Relaxed structures from a DFT study of one Si atom on free-standing graphene with a single C vacancy

They can include metastable forms, forms that only their symmetry keeps from distorting, and reference structures, such as a clean host or a free molecule. Many lattices were held, and may come from another functional. Learned potentials proposed many of the starting structures, and made any amorphous part.

A sheet (71 C and 1 Si atoms), relaxed in r2SCAN+rVV10:
72
Lattice="14.7365 0 0 -7.3683 12.7622 0 0 0 14" pbc="T T F"
C -1.231 7.798 6.214
C 1.224 7.798 6.215
C -0.004 8.507 6.201
C -0.004 9.925 6.214
C 7.365 0.001 6.283
C 7.365 1.418 6.313
C 6.136 2.127 6.347
C 8.593 2.127 6.345
C 6.137 3.545 6.338
C 8.592 3.544 6.337
C 4.909 4.252 6.347
C 7.365 4.253 6.322
C 9.82 4.252 6.345
C -2.462 5.676 6.295
C -0.003 5.676 6.309
C 2.455 5.677 6.296
C 4.909 5.671 6.314
C 7.365 5.67 6.338
C 9.82 5.671 6.313
C -1.233 6.382 6.258
C 1.225 6.382 6.258
C 3.682 6.379 6.285
C 6.138 6.38 6.347
C 8.591 6.38 6.346
C 11.047 6.379 6.283
C -3.685 7.793 6.294
C 3.677 7.793 6.296
C -2.459 8.505 6.257
C 2.451 8.505 6.259
C -2.456 9.923 6.307
C 2.448 9.923 6.309
C -1.23 10.634 6.257
C 1.222 10.634 6.258
C -1.226 12.052 6.295
C 1.219 12.052 6.295
C 4.925 0 6.41
C 9.804 0 6.409
C 4.912 1.418 6.435
C 9.818 1.418 6.433
C 3.683 3.546 6.435
C 11.047 3.546 6.433
C 2.461 4.267 6.411
C 12.268 4.267 6.409
C 6.136 7.795 6.434
C 8.594 7.795 6.434
C 4.901 8.493 6.411
C 9.828 8.493 6.409
C 11.049 2.126 6.548
C -0.004 4.271 6.476
C -3.673 10.626 6.475
C 3.665 10.626 6.477
C 3.681 2.126 6.552
C -1.245 3.578 6.556
C 1.238 3.578 6.556
C 7.365 8.507 6.551
C -4.894 9.896 6.555
C 4.886 9.896 6.557
C -3.652 12.048 6.556
C 3.644 12.047 6.556
C 2.47 1.427 6.802
C 12.26 1.427 6.799
C 7.365 9.905 6.802
C -1.254 2.197 6.859
C 1.247 2.197 6.86
C -6.094 10.58 6.859
C 6.086 10.58 6.861
C -4.844 12.745 6.859
C 4.836 12.745 6.858
C -0.003 1.614 7.147
C -5.973 11.954 7.146
C 5.966 11.954 7.147
Si 14.733 -0.001 7.799
